Relaxed surfaces of IrMgIn (Pmmm)

Miller indices refer to the conventional cell with roughly a = 3.0 Å, b = 4.4 Å, c = 4.6 Å. A slab's termination, or an adsorbate's site, needn't be the most stable one. Unless it was free, the lattice is the bulk crystal's, which may come from another functional.

A (001) slab (6 In, 6 Ir and 6 Mg atoms), relaxed in r2SCAN:
18
Lattice="4.5377 0 0 0 5.9473 0 0 0 27.9732" pbc="T T F"
In 0 1.487 7.379
Mg 2.269 4.46 8.814
Mg 2.269 1.487 9.536
Ir 0 3.11 9.482
Ir 0 5.811 9.482
In 0 1.487 11.675
In 0 4.46 11.765
Mg 2.269 1.487 13.936
Ir 0 0 13.987
Ir 0 2.974 13.987
Mg 2.269 4.46 14.038
In 0 1.487 16.208
In 0 4.46 16.298
Mg 2.269 4.46 18.437
Ir 0 0.136 18.491
Ir 0 2.838 18.491
Mg 2.269 1.487 19.16
In 0 4.46 20.595

A (001) slab (3 In, 3 Ir and 3 Mg atoms), relaxed in r2SCAN with the first 3 atoms held:
9
Lattice="2.9736 0 0 0 4.5377 0 0 0 25.701" pbc="T T F"
In 1.487 0 11.714
Ir 0 0 13.987
Mg 1.487 2.269 13.987
In 1.487 0 7.142
Ir 0 0 9.445
Mg 1.487 2.269 9.445
In 1.487 0 16.263
Ir 0 0 18.433
Mg 1.487 2.269 18.791

A (010) slab (6 In, 6 Ir and 6 Mg atoms), relaxed in r2SCAN:
18
Lattice="2.9736 0 0 0 9.0888 0 0 0 27.953" pbc="T T F"
Mg 1.487 0 7.167
Ir 0 0 9.321
In 1.487 2.323 9.371
In 1.487 6.766 9.371
Ir 0 4.544 9.637
Mg 1.487 0 11.606
Mg 1.487 4.544 11.789
Ir 0 0 13.876
In 1.487 2.272 13.977
In 1.487 6.817 13.977
Ir 0 4.544 14.077
Mg 1.487 0 16.164
Mg 1.487 4.544 16.347
Ir 0 0 18.316
In 1.487 2.222 18.583
Ir 0 4.544 18.632
In 1.487 6.867 18.583
Mg 1.487 4.544 20.786

A (111) slab (7 In, 7 Ir and 7 Mg atoms), relaxed in r2SCAN:
21
Lattice="5.4252 0 0 1.6299 5.1805 0 0 0 27.4306" pbc="T T F"
In 0.959 2.491 7.03
Mg 4.305 5.043 7.024
Ir 1.629 5.136 7.389
In 4.579 1.501 9.339
Ir 5.486 4.024 9.29
Mg 2.786 4.03 9.41
In 3.029 0.168 11.537
Mg 1.073 2.769 11.502
Ir 3.781 2.777 11.569
Ir 2.165 1.598 13.715
Mg 4.878 1.598 13.715
In 2.98 4.188 13.715
Ir 0.55 0.419 15.861
Mg 3.258 0.428 15.928
In 1.302 3.028 15.894
Mg 3.174 4.347 18.02
In 5.177 1.695 18.092
Ir 5.9 4.353 18.14
Ir 4.332 3.241 20.041
In 3.372 0.705 20.401
Mg 1.656 3.334 20.407

A (101) slab (12 In, 12 Ir and 12 Mg atoms), relaxed in r2SCAN:
36
Lattice="5.4309 0 0 0 9.0754 0 0 0 29.2696" pbc="T T F"
In 2.363 0 6.997
Ir 5.101 0 7.466
Mg 4.391 2.434 8.23
Mg 4.391 6.642 8.23
In 1.177 4.538 9.434
Ir 3.749 0 9.594
In 1.08 0 9.728
Ir 3.897 4.538 9.749
Mg 3 2.219 10.882
Mg 3 6.856 10.882
Ir 2.292 4.538 12.043
In 4.77 0 12.136
In 5.04 4.538 12.139
Ir 2.063 0 12.255
Mg 1.373 2.323 13.386
Mg 1.373 6.752 13.386
Ir 0.547 0 14.585
In 3.257 4.538 14.564
In 3.266 0 14.706
Ir 0.545 4.538 14.684
Mg 5.15 2.215 15.884
Mg 5.15 6.861 15.884
Ir 4.46 4.538 17.014
In 1.484 0 17.131
In 1.754 4.538 17.134
Ir 4.232 0 17.227
Mg 3.524 2.319 18.388
Mg 3.524 6.757 18.388
Ir 2.626 0 19.521
In 0.012 4.538 19.541
Ir 2.774 4.538 19.676
In 5.346 0 19.836
Mg 2.132 2.104 21.04
Mg 2.132 6.971 21.04
Ir 1.422 4.538 21.804
In 4.16 4.538 22.272
